Relaxed structures: Fm-3m CsF(100) on Fd-3m Ge(110)

4 cells of CsF(100) on 3 of Ge(110), with [011] along [1-10]; the film is strained by +0.9% and −4.9% in the plane and +1.0% along its normal. The learned potential PET-MAD placed the film on the substrate, for up to three pairs of terminations. DFT then relaxed up to 6 Å on each side of the interface, with the rest of the substrate held and the rest of the film rigid, and the same atoms of each slab alone.

The interface (28 Cs, 28 F, 66 Ge and 6 H atoms), relaxed in r2SCAN+rVV10:
128
Lattice="4.0008 0 0 0 16.974 0 0 0 57.6" pbc="T T F"
H 0.011 1.942 7.302
H 2.002 5.136 7.298
H 0.011 7.6 7.302
H 2.002 10.793 7.298
H 0.011 13.258 7.302
H 2.002 16.451 7.298
Ge 0.004 2.852 8.544
Ge 2.004 4.229 8.544
Ge 0.004 8.509 8.544
Ge 2.004 9.887 8.544
Ge 0.004 14.168 8.544
Ge 2.004 15.545 8.544
Ge 2.004 0.001 10.515
Ge 0.004 1.418 10.515
Ge 2.004 5.659 10.515
Ge 0.004 7.076 10.515
Ge 2.004 11.317 10.515
Ge 0.004 12.734 10.515
Ge 0.002 2.829 12.518
Ge 2.003 4.246 12.517
Ge 0.002 8.487 12.518
Ge 2.003 9.904 12.517
Ge 0.002 14.145 12.518
Ge 2.003 15.562 12.517
Ge 2 0 14.518
Ge 0 1.415 14.518
Ge 2 5.658 14.518
Ge 0 7.072 14.518
Ge 2 11.316 14.518
Ge 0 12.73 14.518
Ge 0 2.829 16.518
Ge 2 4.244 16.518
Ge 0 8.487 16.518
Ge 2 9.902 16.518
Ge 0 14.145 16.518
Ge 2 15.559 16.518
Ge 2 0 18.519
Ge 0 1.415 18.519
Ge 2 5.658 18.519
Ge 0 7.072 18.519
Ge 2 11.316 18.519
Ge 0 12.73 18.519
Ge 0 2.829 20.519
Ge 2 4.244 20.519
Ge 0 8.487 20.519
Ge 2 9.902 20.519
Ge 0 14.145 20.519
Ge 2 15.559 20.519
Ge 2 0 22.52
Ge 0 1.415 22.52
Ge 2 5.658 22.52
Ge 0 7.072 22.52
Ge 2 11.316 22.52
Ge 0 12.73 22.52
Ge 0 2.833 24.534
Ge 2 4.262 24.539
Ge 0 8.475 24.529
Ge 2.001 9.893 24.509
Ge 2.002 15.554 24.533
Ge 0.002 14.125 24.55
Ge 2.004 11.293 26.546
Ge 2.001 0.007 26.578
Ge 0.001 1.426 26.585
Ge 1.999 5.667 26.554
Ge 3.999 7.13 26.579
Ge 0.003 12.733 26.582
Ge 0.004 3.349 28.087
Ge 2.01 9.422 28.098
Ge 2 15.066 28.083
Ge 2.003 4.597 28.841
Ge 0.008 8.207 28.896
Ge 0 13.833 28.877
Cs 2.009 11.413 31.966
Cs 2.009 7.099 32.092
F 0.009 9.287 32.077
Cs 2.009 15.645 32.132
F 0.009 0.769 32.194
Cs 2.008 2.882 32.195
F 0.009 13.538 32.233
F 0.008 4.979 32.272
F 2.002 11.399 35.039
Cs 0.002 0.788 35.146
F 2.002 7.177 35.116
Cs 0.002 9.295 35.061
Cs 0.001 13.506 35.129
F 2.002 15.649 35.107
F 2.002 2.911 35.153
Cs 0.002 5.056 35.157
F 0.008 0.8 38.126
Cs 2.008 2.922 38.126
F 0.008 5.044 38.126
Cs 2.008 7.166 38.126
F 0.008 9.287 38.126
Cs 2.008 11.409 38.126
F 0.008 13.531 38.126
Cs 2.008 15.653 38.126
Cs 0.008 0.8 41.133
F 2.008 2.922 41.133
Cs 0.008 5.044 41.133
F 2.008 7.166 41.133
Cs 0.008 9.287 41.133
F 2.008 11.409 41.133
Cs 0.008 13.531 41.133
F 2.008 15.653 41.133
F 0.008 0.8 44.139
Cs 2.008 2.922 44.139
F 0.008 5.044 44.139
Cs 2.008 7.166 44.139
F 0.008 9.287 44.139
Cs 2.008 11.409 44.139
F 0.008 13.531 44.139
Cs 2.008 15.653 44.139
Cs 0.016 0.808 47.153
F 2.012 2.932 47.228
Cs 0.016 5.052 47.153
F 2.012 7.175 47.228
Cs 0.016 9.295 47.153
F 2.012 11.418 47.228
Cs 0.016 13.539 47.153
F 2.012 15.662 47.228
F 0.005 0.8 50.073
F 0.005 5.044 50.073
F 0.005 9.287 50.073
F 0.005 13.531 50.073
Cs 2.007 2.923 50.201
Cs 2.007 7.166 50.201
Cs 2.007 11.41 50.201
Cs 2.007 15.653 50.201

The strained slab of Fm-3m CsF(100) alone (28 Cs and 28 F atoms), relaxed in r2SCAN+rVV10:
56
Lattice="4.0008 0 0 0 16.974 0 0 0 32" pbc="T T F"
Cs 2.015 2.941 6.911
Cs 2.007 7.188 6.92
Cs 2.009 11.432 6.937
Cs 2.012 15.675 6.914
F 0.01 0.82 7.04
F 0.012 5.065 7.051
F 0.007 9.307 7.061
F 0.012 13.558 7.061
F 1.989 2.953 9.903
F 1.984 7.196 9.909
F 1.981 11.439 9.915
F 1.979 15.681 9.911
Cs 3.99 0.834 9.991
Cs 3.986 5.072 9.985
Cs 3.986 9.315 9.995
Cs 3.977 13.564 9.993
F 0.018 0.818 13.014
Cs 2.019 2.94 13.014
F 0.018 5.061 13.014
Cs 2.019 7.183 13.014
F 0.018 9.305 13.014
Cs 2.019 11.427 13.014
F 0.018 13.549 13.014
Cs 2.019 15.67 13.014
Cs 0.018 0.818 16.02
F 2.019 2.94 16.02
Cs 0.018 5.061 16.02
F 2.019 7.183 16.02
Cs 0.018 9.305 16.02
F 2.019 11.427 16.02
Cs 0.018 13.549 16.02
F 2.019 15.67 16.02
F 0.018 0.818 19.026
Cs 2.019 2.94 19.026
F 0.018 5.061 19.026
Cs 2.019 7.183 19.026
F 0.018 9.305 19.026
Cs 2.019 11.427 19.026
F 0.018 13.549 19.026
Cs 2.019 15.67 19.026
Cs 0.026 0.826 22.041
Cs 0.026 5.069 22.041
Cs 0.026 9.313 22.041
Cs 0.026 13.556 22.041
F 2.023 2.949 22.116
F 2.023 7.193 22.116
F 2.023 11.436 22.116
F 2.023 15.68 22.116
F 0.015 0.818 24.961
F 0.015 5.062 24.961
F 0.015 9.305 24.961
F 0.015 13.549 24.961
Cs 2.018 2.94 25.089
Cs 2.018 7.184 25.089
Cs 2.018 11.428 25.089
Cs 2.018 15.671 25.089
